Relaxed structures from a DFT study of these cases:
- a single Rh adatom on α-cristobalite SiO2(101) with 4.9 single silanols per nm²
- a 2-atom Rh cluster on α-cristobalite SiO2(101) with 4.9 single silanols per nm²
- a 3-atom Rh cluster on α-cristobalite SiO2(101) with 4.9 single silanols per nm²
- a 4-atom Rh cluster on α-cristobalite SiO2(101) with 4.9 single silanols per nm²
- a 5-atom Rh cluster on α-cristobalite SiO2(101) with 4.9 single silanols per nm²
- a 6-atom Rh cluster on α-cristobalite SiO2(101) with 4.9 single silanols per nm²

They can include metastable forms and reference structures, such as a clean host or a free molecule. Learned potentials proposed many of the starting structures, and made any amorphous part.

A slab (H16O64Rh2Si32, net moment 4 μB), relaxed in rev-vdW-DF2 with the first 40 atoms held:
114
Lattice="12.8567 0 0 -2.0524 12.6918 0 0 0 26.8" pbc="T T F"
H 7.08 2.814 2
H 3.353 5.987 2
H -0.375 9.16 2
H 8.755 12.333 2
H 1.73 0.184 2.474
H 10.859 3.357 2.474
H 7.132 6.53 2.474
H 3.405 9.703 2.474
O 5.86 1.102 3.332
O 2.133 4.275 3.332
O 11.262 7.448 3.332
O 7.535 10.621 3.332
Si 6.589 2.542 3.355
Si 2.862 5.715 3.355
Si -0.866 8.888 3.355
Si 8.264 12.061 3.355
Si 2.254 0.294 3.843
O 9.267 0.518 3.774
Si 11.383 3.467 3.843
O 5.539 3.691 3.774
Si 7.656 6.64 3.843
O 1.812 6.864 3.774
Si 3.929 9.813 3.843
O 10.941 10.037 3.774
O 0 2.816 3.898
O 9.129 5.989 3.898
O 5.402 9.162 3.898
O 1.675 12.335 3.898
Si 5.232 0.017 4.345
O 2.383 1.84 4.29
Si 1.505 3.19 4.345
O 11.512 5.013 4.29
Si 10.634 6.363 4.345
O 7.785 8.186 4.29
Si 6.907 9.536 4.345
O 4.058 11.359 4.29
O 7.806 2.578 4.414
O 4.078 5.75 4.414
O 0.351 8.923 4.414
O 9.48 12.096 4.414
Si 9.109 1.717 4.868
O 10.416 2.68 4.888
Si 5.378 4.885 4.871
O 6.684 5.851 4.892
Si 1.651 8.066 4.875
O 2.967 9.016 4.893
Si 10.776 11.232 4.872
O -0.766 12.187 4.892
O 5.284 0.634 5.847
O 1.54 3.837 5.834
O 10.672 7.016 5.831
O 6.888 10.184 5.84
O 8.933 1.134 6.37
O 5.175 4.282 6.37
O 1.441 7.528 6.4
O 10.521 10.649 6.368
O 0.15 2.09 7.248
O 9.192 5.326 7.218
Si 4.622 0.363 7.302
Si 0.888 3.543 7.288
Si 9.989 6.745 7.272
O 5.513 8.507 7.338
Si 6.269 9.961 7.323
O 1.796 11.617 7.267
O 3.565 1.565 7.604
O -0.175 4.724 7.633
O 8.953 7.947 7.612
O 5.232 11.14 7.722
Si 9.447 1.357 7.903
Si 5.683 4.45 7.91
Si 11.075 10.799 7.894
Si 1.917 7.672 7.952
O -0.304 10.133 7.991
O 10.913 0.702 8.138
O 7.17 3.841 8.125
O 3.408 7.042 8.144
O 9.612 2.935 8.267
O 5.812 6.032 8.287
O -1.617 12.359 8.317
Si 12.468 1.066 8.409
O 2.057 3.594 8.421
Si 8.711 4.279 8.38
O 11.148 6.751 8.416
Si 4.963 7.4 8.389
O 7.475 9.997 8.41
Si 1.192 10.618 8.409
O 5.756 0.416 8.464
O 2.063 9.224 8.456
Si 3.353 2.671 8.783
Si -0.406 5.85 8.791
Si 8.745 9.06 8.786
O 8.377 0.633 8.87
O 4.646 3.663 8.885
O 0.887 6.837 8.891
O 10.068 10.002 8.901
Si 5.065 12.3 8.88
O 8.901 4.992 9.848
O 1.267 11.438 9.819
O -0.17 1.773 9.874
O 5.118 8.004 9.937
H 0.746 1.726 10.219
O 2.985 1.913 10.189
H 9.802 4.926 10.223
O -0.784 5.127 10.213
H 6.033 8.187 10.246
O 8.312 8.314 10.185
H 3.283 0.984 10.265
H 8.657 7.413 10.329
H -0.431 4.231 10.362
O 5.011 11.724 10.389
H 1.49 10.913 10.65
H 4.311 11.085 10.673
Rh 3.387 8.952 11.056
Rh 2.091 9.879 12.621

A slab (H16O64Rh3Si32, net moment 3 μB), relaxed in r2SCAN+rVV10 with the first 40 atoms held:
115
Lattice="12.8567 0 0 -2.0524 12.6918 0 0 0 26.8" pbc="T T F"
H 7.08 2.814 2
H 3.353 5.987 2
H -0.375 9.16 2
H 8.755 12.333 2
H 1.73 0.184 2.474
H 10.859 3.357 2.474
H 7.132 6.53 2.474
H 3.405 9.703 2.474
O 5.86 1.102 3.332
O 2.133 4.275 3.332
O 11.262 7.448 3.332
O 7.535 10.621 3.332
Si 6.589 2.542 3.355
Si 2.862 5.715 3.355
Si -0.866 8.888 3.355
Si 8.264 12.061 3.355
Si 2.254 0.294 3.843
O 9.267 0.518 3.774
Si 11.383 3.467 3.843
O 5.539 3.691 3.774
Si 7.656 6.64 3.843
O 1.812 6.864 3.774
Si 3.929 9.813 3.843
O 10.941 10.037 3.774
O 0 2.816 3.898
O 9.129 5.989 3.898
O 5.402 9.162 3.898
O 1.675 12.335 3.898
Si 5.232 0.017 4.345
O 2.383 1.84 4.29
Si 1.505 3.19 4.345
O 11.512 5.013 4.29
Si 10.634 6.363 4.345
O 7.785 8.186 4.29
Si 6.907 9.536 4.345
O 4.058 11.359 4.29
O 7.806 2.578 4.414
O 4.078 5.75 4.414
O 0.351 8.923 4.414
O 9.48 12.096 4.414
Si 5.374 4.892 4.847
Si 1.652 8.066 4.849
Si 9.099 1.719 4.851
O 10.413 2.663 4.87
O 6.681 5.843 4.869
O 2.954 9.023 4.864
Si 10.779 11.239 4.863
O -0.771 12.191 4.866
O 5.252 0.664 5.828
O 1.515 3.844 5.811
O 10.733 6.966 5.845
O 6.941 10.154 5.833
O 8.829 1.157 6.341
O 5.137 4.316 6.34
O 1.48 7.488 6.346
O 10.593 10.702 6.38
O 9.402 5.203 7.223
O 5.52 8.419 7.222
O 1.861 11.603 7.235
Si 4.675 0.336 7.294
O 0.3 2.041 7.299
Si 0.955 3.523 7.282
Si 10.151 6.642 7.318
Si 6.316 9.831 7.28
O -0.117 4.635 7.715
O 9.069 7.802 7.657
O 5.288 11.008 7.676
O 10.91 0.675 7.846
Si 9.418 1.283 7.842
O 3.628 1.475 7.763
Si 5.737 4.481 7.832
O 7.214 3.86 7.9
Si 1.962 7.668 7.874
Si 11.084 10.833 7.923
O 3.429 7.025 8.13
O -0.273 10.258 8.091
Si 12.39 1.067 8.349
O 9.533 2.816 8.339
O 2.228 3.611 8.277
Si 8.726 4.221 8.323
O 5.83 6.027 8.279
O 2.1 9.22 8.302
O 5.871 0.37 8.377
Si 4.984 7.399 8.368
O 7.499 9.808 8.38
Si 1.271 10.603 8.373
O -1.7 12.369 8.435
O 11.269 6.653 8.485
O 8.467 0.428 8.837
Si 3.474 2.728 8.76
O 4.784 3.652 8.848
O 0.888 6.894 8.807
Si 8.819 8.949 8.767
O 10.077 9.964 8.846
Si 5.106 12.174 8.781
Si -0.369 5.645 8.988
O 12.222 1.83 9.777
H 11.531 3.682 9.796
O 8.745 4.944 9.781
O 5.186 8.086 9.833
O 1.46 11.317 9.83
O 11.434 4.636 9.996
H 9.658 4.921 10.133
H 6.079 8.03 10.198
O 8.471 8.248 10.197
H 2.349 11.264 10.204
O 4.728 11.523 10.226
H 0.132 2.214 10.269
O 3.132 2.17 10.287
H 8.692 7.311 10.265
H 3.185 1.215 10.425
Rh 1.462 5.598 10.403
H 5.116 10.669 10.44
Rh 1.677 3.476 11.412
Rh -0.252 4.723 11.939

A slab (H16O64Rh3Si32, net moment 3 μB), relaxed in r2SCAN+rVV10 with the first 40 atoms held:
115
Lattice="12.8567 0 0 -2.0524 12.6918 0 0 0 26.8" pbc="T T F"
H 7.08 2.814 2
H 3.353 5.987 2
H -0.375 9.16 2
H 8.755 12.333 2
H 1.73 0.184 2.474
H 10.859 3.357 2.474
H 7.132 6.53 2.474
H 3.405 9.703 2.474
O 5.86 1.102 3.332
O 2.133 4.275 3.332
O 11.262 7.448 3.332
O 7.535 10.621 3.332
Si 6.589 2.542 3.355
Si 2.862 5.715 3.355
Si -0.866 8.888 3.355
Si 8.264 12.061 3.355
Si 2.254 0.294 3.843
O 9.267 0.518 3.774
Si 11.383 3.467 3.843
O 5.539 3.691 3.774
Si 7.656 6.64 3.843
O 1.812 6.864 3.774
Si 3.929 9.813 3.843
O 10.941 10.037 3.774
O 0 2.816 3.898
O 9.129 5.989 3.898
O 5.402 9.162 3.898
O 1.675 12.335 3.898
Si 5.232 0.017 4.345
O 2.383 1.84 4.29
Si 1.505 3.19 4.345
O 11.512 5.013 4.29
Si 10.634 6.363 4.345
O 7.785 8.186 4.29
Si 6.907 9.536 4.345
O 4.058 11.359 4.29
O 7.806 2.578 4.414
O 4.078 5.75 4.414
O 0.351 8.923 4.414
O 9.48 12.096 4.414
Si 5.373 4.889 4.844
Si 1.653 8.067 4.849
Si 9.104 1.72 4.853
O 10.407 2.676 4.866
O 6.679 5.844 4.867
O 2.957 9.021 4.866
Si 10.78 11.239 4.856
O -0.773 12.192 4.865
O 5.261 0.676 5.818
O 1.532 3.832 5.825
O 10.672 6.979 5.841
O 6.912 10.146 5.841
O 5.132 4.265 6.307
O 8.917 1.148 6.352
O 1.465 7.506 6.351
O 10.592 10.675 6.361
O 0.106 2.132 7.228
O 1.823 11.634 7.191
Si 4.612 0.384 7.263
Si 0.912 3.537 7.281
O 9.24 5.324 7.286
Si 10.039 6.729 7.301
Si 6.318 9.903 7.32
O 5.605 8.455 7.388
O 3.545 1.519 7.665
O -0.098 4.746 7.666
O 9.043 7.947 7.658
O 5.283 11.088 7.683
Si 5.696 4.401 7.814
Si 9.431 1.333 7.876
O 7.176 3.763 7.916
Si 2.013 7.712 7.861
Si -1.732 10.863 7.883
O 3.474 7.06 8.022
O 10.899 0.699 8.077
O -0.254 10.242 8.061
O 5.848 5.964 8.197
O 9.562 2.892 8.295
Si 8.661 4.234 8.329
O 2.147 9.263 8.279
Si 1.285 10.625 8.341
O -1.621 12.422 8.294
O 5.785 0.397 8.378
Si 12.433 1.099 8.365
O 2.074 3.51 8.393
O 11.201 6.703 8.43
Si 5.014 7.328 8.402
O 7.525 9.985 8.398
O 8.394 0.552 8.84
Si 3.387 2.671 8.814
O 4.732 3.561 8.785
Si -0.288 5.912 8.763
O 0.928 6.981 8.821
Si 8.82 9.098 8.777
Si 5.057 12.263 8.778
O 10.116 10.059 8.862
O -0.292 1.81 9.825
O 8.732 4.96 9.787
O 1.46 11.347 9.795
O 5.224 7.875 9.944
H 0.585 1.85 10.226
O 3.111 1.875 10.227
H 6.145 8.057 10.192
O 8.426 8.421 10.206
O 4.711 11.653 10.245
H 3.34 0.933 10.256
O -0.32 5.301 10.283
H 2.288 11.167 10.258
H -0.513 4.362 10.395
H 8.381 4.487 10.545
H 8.916 7.641 10.483
H 5.394 11.19 10.734
Rh 1.911 5.811 10.948
Rh 4.216 6.129 11.229
Rh 3.28 3.993 11.56

A slab (H16O64Rh3Si32, net moment 3 μB), relaxed in r2SCAN+rVV10 with the first 40 atoms held:
115
Lattice="12.8567 0 0 -2.0524 12.6918 0 0 0 26.8" pbc="T T F"
H 7.08 2.814 2
H 3.353 5.987 2
H -0.375 9.16 2
H 8.755 12.333 2
H 1.73 0.184 2.474
H 10.859 3.357 2.474
H 7.132 6.53 2.474
H 3.405 9.703 2.474
O 5.86 1.102 3.332
O 2.133 4.275 3.332
O 11.262 7.448 3.332
O 7.535 10.621 3.332
Si 6.589 2.542 3.355
Si 2.862 5.715 3.355
Si -0.866 8.888 3.355
Si 8.264 12.061 3.355
Si 2.254 0.294 3.843
O 9.267 0.518 3.774
Si 11.383 3.467 3.843
O 5.539 3.691 3.774
Si 7.656 6.64 3.843
O 1.812 6.864 3.774
Si 3.929 9.813 3.843
O 10.941 10.037 3.774
O 0 2.816 3.898
O 9.129 5.989 3.898
O 5.402 9.162 3.898
O 1.675 12.335 3.898
Si 5.232 0.017 4.345
O 2.383 1.84 4.29
Si 1.505 3.19 4.345
O 11.512 5.013 4.29
Si 10.634 6.363 4.345
O 7.785 8.186 4.29
Si 6.907 9.536 4.345
O 4.058 11.359 4.29
O 7.806 2.578 4.414
O 4.078 5.75 4.414
O 0.351 8.923 4.414
O 9.48 12.096 4.414
Si 5.377 4.889 4.846
Si 1.652 8.067 4.846
Si 9.105 1.72 4.85
O 10.408 2.675 4.866
O 6.677 5.85 4.867
O 2.956 9.021 4.866
Si 10.78 11.237 4.855
O -0.774 12.193 4.866
O 5.253 0.675 5.822
O 1.52 3.834 5.825
O 10.672 7.001 5.83
O 6.905 10.144 5.841
O 8.916 1.137 6.345
O 5.175 4.267 6.319
O 1.462 7.495 6.342
O 10.594 10.654 6.352
O 9.227 5.335 7.235
O 1.81 11.663 7.225
Si 4.617 0.402 7.277
O 0.116 2.154 7.271
Si 0.906 3.566 7.291
Si 10.017 6.745 7.28
Si 6.31 9.939 7.325
O 5.558 8.511 7.424
O 9.011 7.958 7.637
O 3.568 1.554 7.686
O -0.089 4.782 7.68
O 5.297 11.145 7.672
Si 5.727 4.443 7.828
Si 9.455 1.342 7.858
Si 1.996 7.712 7.853
Si -1.726 10.847 7.871
O 7.206 3.824 7.997
O 3.452 7.045 8.03
O 10.911 0.682 8.052
O -0.25 10.224 8.056
O 9.616 2.907 8.23
O 5.853 6.014 8.183
O 2.162 9.267 8.248
Si 8.722 4.249 8.331
Si 1.285 10.619 8.349
O -1.603 12.41 8.255
O 5.791 0.424 8.39
Si 12.442 1.08 8.37
O 2.089 3.565 8.385
O 11.166 6.729 8.421
Si 4.986 7.352 8.403
O 7.521 10.008 8.397
O 8.409 0.6 8.845
Si 3.403 2.732 8.799
O 4.736 3.636 8.804
Si -0.327 5.941 8.778
O 0.89 7.018 8.814
Si 8.81 9.105 8.765
Si 5.077 12.307 8.783
O 10.116 10.053 8.852
O 8.847 4.907 9.815
O 1.455 11.296 9.822
O 12.553 1.718 9.858
O 5.167 7.837 9.972
H 6.079 8.042 10.234
O 8.41 8.427 10.193
O 4.753 11.682 10.248
H 0.568 1.771 10.264
O 3.115 2.021 10.257
H 9.638 4.691 10.32
O -0.546 5.342 10.283
H 2.281 11.108 10.282
H 3.473 1.134 10.401
H 8.893 7.644 10.473
H 0.066 4.635 10.579
H 5.475 11.337 10.777
Rh 1.784 6.104 11.09
Rh 4.113 6.135 11.22
Rh 2.961 4.105 11.564

A slab (H16O64Rh3Si32, net moment 3 μB), relaxed in r2SCAN+rVV10 with the first 40 atoms held:
115
Lattice="12.8567 0 0 -2.0524 12.6918 0 0 0 26.8" pbc="T T F"
H 7.08 2.814 2
H 3.353 5.987 2
H -0.375 9.16 2
H 8.755 12.333 2
H 1.73 0.184 2.474
H 10.859 3.357 2.474
H 7.132 6.53 2.474
H 3.405 9.703 2.474
O 5.86 1.102 3.332
O 2.133 4.275 3.332
O 11.262 7.448 3.332
O 7.535 10.621 3.332
Si 6.589 2.542 3.355
Si 2.862 5.715 3.355
Si -0.866 8.888 3.355
Si 8.264 12.061 3.355
Si 2.254 0.294 3.843
O 9.267 0.518 3.774
Si 11.383 3.467 3.843
O 5.539 3.691 3.774
Si 7.656 6.64 3.843
O 1.812 6.864 3.774
Si 3.929 9.813 3.843
O 10.941 10.037 3.774
O 0 2.816 3.898
O 9.129 5.989 3.898
O 5.402 9.162 3.898
O 1.675 12.335 3.898
Si 5.232 0.017 4.345
O 2.383 1.84 4.29
Si 1.505 3.19 4.345
O 11.512 5.013 4.29
Si 10.634 6.363 4.345
O 7.785 8.186 4.29
Si 6.907 9.536 4.345
O 4.058 11.359 4.29
O 7.806 2.578 4.414
O 4.078 5.75 4.414
O 0.351 8.923 4.414
O 9.48 12.096 4.414
Si 5.375 4.895 4.846
Si 1.647 8.067 4.839
Si 9.105 1.718 4.86
O 10.408 2.675 4.866
O 6.683 5.843 4.868
O 2.955 9.015 4.867
Si 10.779 11.237 4.853
O -0.774 12.192 4.865
O 5.241 0.653 5.833
O 1.526 3.848 5.816
O 10.691 6.982 5.836
O 6.972 10.155 5.832
O 5.152 4.331 6.346
O 1.407 7.472 6.319
O 10.59 10.65 6.345
O 8.922 1.161 6.368
O 0.203 2.092 7.239
Si 4.681 0.381 7.324
Si 0.935 3.53 7.277
O 9.324 5.283 7.293
Si 10.092 6.704 7.304
O 5.649 8.45 7.317
Si 6.385 9.885 7.308
O 1.88 11.641 7.32
O -0.13 4.68 7.69
O 9.066 7.889 7.678
O 5.338 11.06 7.653
O 3.657 1.558 7.75
Si 5.747 4.502 7.834
O 3.518 6.991 7.822
Si 2.051 7.649 7.788
Si 9.46 1.311 7.894
O 7.207 3.843 7.935
Si -1.693 10.819 7.853
O 10.95 0.707 8.033
O -0.223 10.171 7.981
O 2.171 9.191 8.221
O 9.555 2.861 8.348
O 2.143 3.594 8.342
O 5.873 6.039 8.322
O -1.572 12.376 8.26
O 5.899 0.409 8.383
Si 12.49 1.054 8.354
Si 8.716 4.235 8.376
O 11.284 6.717 8.409
Si 4.988 7.407 8.364
O 7.576 9.927 8.403
Si 1.298 10.549 8.372
Si 3.425 2.738 8.828
Si -0.248 5.876 8.764
O 1.068 6.828 8.799
Si 8.881 9.049 8.788
O 10.158 10.035 8.848
Si 5.126 12.198 8.788
O 8.469 0.48 8.862
O 4.742 3.722 8.862
O -0.223 1.726 9.827
O 4.99 8.14 9.812
O 8.823 4.846 9.872
O 1.334 11.109 9.885
H 8.61 5.771 10.034
O 8.684 8.246 10.187
O 4.796 11.489 10.21
H 0.639 1.649 10.255
O 3.156 2.097 10.29
O -0.22 5.331 10.305
H 4.968 10.541 10.274
H 2.175 11.371 10.273
H -0.68 4.518 10.54
H 4.612 7.587 10.535
Rh 4.4 5.049 10.769
Rh 2.152 5.811 10.818
H 3.211 2.769 10.997
H 8.541 8.733 11
Rh 3.539 6.018 12.712

A slab (H16O64Rh3Si32, net moment 3 μB), relaxed in r2SCAN+rVV10 with the first 40 atoms held:
115
Lattice="12.8567 0 0 -2.0524 12.6918 0 0 0 26.8" pbc="T T F"
H 7.08 2.814 2
H 3.353 5.987 2
H -0.375 9.16 2
H 8.755 12.333 2
H 1.73 0.184 2.474
H 10.859 3.357 2.474
H 7.132 6.53 2.474
H 3.405 9.703 2.474
O 5.86 1.102 3.332
O 2.133 4.275 3.332
O 11.262 7.448 3.332
O 7.535 10.621 3.332
Si 6.589 2.542 3.355
Si 2.862 5.715 3.355
Si -0.866 8.888 3.355
Si 8.264 12.061 3.355
Si 2.254 0.294 3.843
O 9.267 0.518 3.774
Si 11.383 3.467 3.843
O 5.539 3.691 3.774
Si 7.656 6.64 3.843
O 1.812 6.864 3.774
Si 3.929 9.813 3.843
O 10.941 10.037 3.774
O 0 2.816 3.898
O 9.129 5.989 3.898
O 5.402 9.162 3.898
O 1.675 12.335 3.898
Si 5.232 0.017 4.345
O 2.383 1.84 4.29
Si 1.505 3.19 4.345
O 11.512 5.013 4.29
Si 10.634 6.363 4.345
O 7.785 8.186 4.29
Si 6.907 9.536 4.345
O 4.058 11.359 4.29
O 7.806 2.578 4.414
O 4.078 5.75 4.414
O 0.351 8.923 4.414
O 9.48 12.096 4.414
Si 9.101 1.719 4.851
O 10.406 2.671 4.863
Si 5.377 4.892 4.853
O 6.679 5.849 4.865
Si 1.646 8.063 4.85
O 2.954 9.015 4.867
Si 10.779 11.236 4.85
O -0.773 12.189 4.863
O 5.259 0.681 5.815
O 1.586 3.841 5.816
O 10.65 6.997 5.833
O 6.938 10.148 5.84
O 8.866 1.148 6.343
O 1.415 7.487 6.342
O 10.601 10.639 6.344
O 5.187 4.326 6.354
O 0.016 2.247 7.158
Si 0.887 3.601 7.244
O 1.866 11.644 7.226
Si 4.637 0.405 7.271
O 9.216 5.373 7.302
Si 10.037 6.769 7.306
O 5.537 8.51 7.34
Si 6.328 9.924 7.313
O -0.086 4.845 7.554
O 3.577 1.557 7.656
O 9.067 8.011 7.679
O 5.312 11.13 7.654
Si -1.714 10.963 7.838
Si 9.413 1.344 7.856
Si 5.676 4.5 7.888
Si 1.946 7.655 7.86
O 10.878 0.691 7.981
O 3.42 7.011 7.995
O 7.154 3.894 8.097
O -0.259 10.301 8.061
O -1.599 12.549 8.058
O 9.547 2.912 8.23
Si 12.394 1.175 8.282
O 5.781 6.057 8.321
O 2.098 9.217 8.251
Si 1.294 10.607 8.327
O 5.813 0.447 8.373
O 2.03 3.55 8.395
Si 8.695 4.277 8.386
O 11.215 6.772 8.411
Si 4.933 7.428 8.375
O 7.51 9.958 8.418
Si 3.355 2.704 8.774
O 4.626 3.705 8.827
Si -0.332 5.89 8.762
Si 8.862 9.156 8.803
Si 5.069 12.28 8.77
O 8.398 0.572 8.855
O 0.936 6.897 8.869
O 10.099 10.228 8.863
O -0.297 1.945 9.696
O 5.053 8.136 9.84
O 1.514 11.272 9.815
O 8.849 4.904 9.879
O -0.635 5.088 10.14
H 2.426 11.384 10.126
O 3.165 1.954 10.214
H -0.428 4.141 10.151
H 9.74 4.918 10.249
O 4.667 11.602 10.196
O 8.801 8.569 10.307
H 8.476 7.676 10.447
H -0.116 1.374 10.503
H 5.17 10.836 10.488
H 4.789 7.625 10.608
H 2.525 2.314 10.841
Rh -0.101 12.458 10.899
Rh 10.705 11.241 10.959
Rh 0.289 0.282 12.485

A slab (H16O64Rh3Si32, net moment 3 μB), relaxed in r2SCAN+rVV10 with the first 40 atoms held:
115
Lattice="12.8567 0 0 -2.0524 12.6918 0 0 0 26.8" pbc="T T F"
H 7.08 2.814 2
H 3.353 5.987 2
H -0.375 9.16 2
H 8.755 12.333 2
H 1.73 0.184 2.474
H 10.859 3.357 2.474
H 7.132 6.53 2.474
H 3.405 9.703 2.474
O 5.86 1.102 3.332
O 2.133 4.275 3.332
O 11.262 7.448 3.332
O 7.535 10.621 3.332
Si 6.589 2.542 3.355
Si 2.862 5.715 3.355
Si -0.866 8.888 3.355
Si 8.264 12.061 3.355
Si 2.254 0.294 3.843
O 9.267 0.518 3.774
Si 11.383 3.467 3.843
O 5.539 3.691 3.774
Si 7.656 6.64 3.843
O 1.812 6.864 3.774
Si 3.929 9.813 3.843
O 10.941 10.037 3.774
O 0 2.816 3.898
O 9.129 5.989 3.898
O 5.402 9.162 3.898
O 1.675 12.335 3.898
Si 5.232 0.017 4.345
O 2.383 1.84 4.29
Si 1.505 3.19 4.345
O 11.512 5.013 4.29
Si 10.634 6.363 4.345
O 7.785 8.186 4.29
Si 6.907 9.536 4.345
O 4.058 11.359 4.29
O 7.806 2.578 4.414
O 4.078 5.75 4.414
O 0.351 8.923 4.414
O 9.48 12.096 4.414
Si 5.379 4.892 4.847
Si 9.1 1.714 4.866
O 10.406 2.67 4.864
O 6.68 5.85 4.864
Si 1.655 8.063 4.853
O 2.949 9.026 4.862
Si 10.781 11.24 4.854
O -0.776 12.197 4.863
O 5.228 0.706 5.8
O 1.504 3.824 5.831
O 10.641 6.998 5.83
O 6.934 10.206 5.805
O 5.19 4.314 6.342
O 1.509 7.458 6.347
O 8.886 1.154 6.369
O 10.619 10.668 6.361
Si 4.541 0.544 7.242
O 5.389 8.637 7.215
Si 6.204 10.043 7.229
O 1.622 11.857 7.232
O -0.062 2.267 7.268
Si 0.789 3.646 7.262
O 9.166 5.381 7.288
Si 9.954 6.798 7.272
O 5.208 11.272 7.486
O 3.562 1.792 7.553
O -0.173 4.91 7.56
O 8.948 8.03 7.569
Si 9.287 1.349 7.933
Si 5.633 4.608 7.87
Si 1.929 7.783 7.881
Si 11.022 10.942 7.907
O 5.767 6.192 8.142
O 2.006 9.383 8.072
O 10.775 0.771 8.193
O 7.082 3.993 8.196
O -1.745 12.519 8.228
O 9.415 2.926 8.288
O 3.396 7.222 8.261
O -0.363 10.374 8.266
Si 1.198 10.747 8.325
O 5.689 0.53 8.365
Si 12.313 1.191 8.392
O 1.923 3.653 8.419
Si 8.64 4.332 8.418
O 11.109 6.847 8.409
Si 4.964 7.569 8.352
O 7.369 10.024 8.356
Si 3.301 2.869 8.736
Si -0.402 6.008 8.733
Si 8.684 9.159 8.705
O 4.533 3.913 8.832
O 0.846 7.038 8.828
O 9.955 10.151 8.834
Si 4.897 12.246 8.77
O 8.239 0.563 8.882
O 5.388 8.188 9.816
O 1.602 11.397 9.8
O -0.29 1.846 9.865
O 8.883 5.004 9.883
H 2.584 11.571 9.873
H 6.338 8.206 10.037
O 4.417 11.408 10.027
O 8.295 8.423 10.113
H 0.605 1.757 10.214
O 3.008 2.147 10.164
H 9.781 4.943 10.23
O -0.688 5.266 10.155
H -0.307 4.391 10.287
H 8.74 7.597 10.331
H 3.689 1.585 10.544
Rh 4.005 9.603 11.008
Rh 1.711 9.933 11.424
Rh 2.594 7.77 11.853
H 4 8.527 12.395

A slab (H16O64Rh3Si32, net moment 3 μB), relaxed in r2SCAN+rVV10 with the first 40 atoms held:
115
Lattice="12.8567 0 0 -2.0524 12.6918 0 0 0 26.8" pbc="T T F"
H 7.08 2.814 2
H 3.353 5.987 2
H -0.375 9.16 2
H 8.755 12.333 2
H 1.73 0.184 2.474
H 10.859 3.357 2.474
H 7.132 6.53 2.474
H 3.405 9.703 2.474
O 5.86 1.102 3.332
O 2.133 4.275 3.332
O 11.262 7.448 3.332
O 7.535 10.621 3.332
Si 6.589 2.542 3.355
Si 2.862 5.715 3.355
Si -0.866 8.888 3.355
Si 8.264 12.061 3.355
Si 2.254 0.294 3.843
O 9.267 0.518 3.774
Si 11.383 3.467 3.843
O 5.539 3.691 3.774
Si 7.656 6.64 3.843
O 1.812 6.864 3.774
Si 3.929 9.813 3.843
O 10.941 10.037 3.774
O 0 2.816 3.898
O 9.129 5.989 3.898
O 5.402 9.162 3.898
O 1.675 12.335 3.898
Si 5.232 0.017 4.345
O 2.383 1.84 4.29
Si 1.505 3.19 4.345
O 11.512 5.013 4.29
Si 10.634 6.363 4.345
O 7.785 8.186 4.29
Si 6.907 9.536 4.345
O 4.058 11.359 4.29
O 7.806 2.578 4.414
O 4.078 5.75 4.414
O 0.351 8.923 4.414
O 9.48 12.096 4.414
Si 9.102 1.717 4.853
O 10.407 2.672 4.864
Si 5.377 4.893 4.853
O 6.681 5.847 4.863
Si 1.651 8.063 4.853
O 2.953 9.019 4.862
Si 10.775 11.237 4.852
O -0.776 12.189 4.863
O 5.25 0.693 5.809
O 1.577 3.823 5.824
O 10.655 6.983 5.837
O 6.937 10.159 5.831
O 1.475 7.471 6.348
O 8.907 1.137 6.352
O 5.193 4.335 6.361
O 10.547 10.678 6.355
O 0.026 2.221 7.21
Si 0.878 3.6 7.25
O 1.87 11.641 7.222
Si 4.622 0.408 7.263
O 9.149 5.394 7.295
Si 10.006 6.77 7.294
O 5.504 8.535 7.323
Si 6.298 9.948 7.292
O -0.117 4.827 7.555
O 5.278 11.149 7.623
O 3.544 1.547 7.662
O 9.043 8.016 7.653
Si 8.973 1.674 7.881
Si 5.245 4.848 7.899
Si 1.539 8.02 7.875
Si 10.74 11.253 7.859
O 8.137 3.046 8.006
O 0.681 9.379 7.975
O 9.874 12.602 8.044
O 4.425 6.227 8.053
O -0.578 11.602 8.129
Si 11.98 1.483 8.333
O 10.48 2.052 8.313
O 3.043 8.394 8.325
Si 0.89 10.946 8.322
O 5.808 0.482 8.354
O 1.996 3.541 8.415
Si 8.246 4.603 8.389
O 6.744 5.189 8.393
O 11.17 6.738 8.415
Si 4.538 7.794 8.401
O 7.493 9.986 8.39
Si 3.319 2.691 8.785
O 4.592 3.693 8.826
Si -0.355 5.887 8.755
O 0.917 6.881 8.847
Si 8.807 9.138 8.788
Si 5.023 12.261 8.776
O 8.374 0.536 8.864
O 10.118 10.124 8.878
O 1.604 11.227 9.748
O -0.226 1.796 9.811
O 8.933 4.788 9.86
O 5.161 8.021 9.892
H -0.203 2.721 10.1
O -0.566 5.054 10.141
O 4.698 11.531 10.19
O 3.006 2.039 10.252
O 8.631 8.468 10.256
H 3.744 11.409 10.318
H 11.373 5.008 10.433
H 8.621 5.529 10.386
H 4.868 8.816 10.35
H 3.632 1.409 10.627
H 7.727 8.439 10.585
H 0.996 11.292 10.555
Rh 1.143 0.388 10.95
Rh 11.076 10.856 10.974
Rh -0.125 11.495 12.502
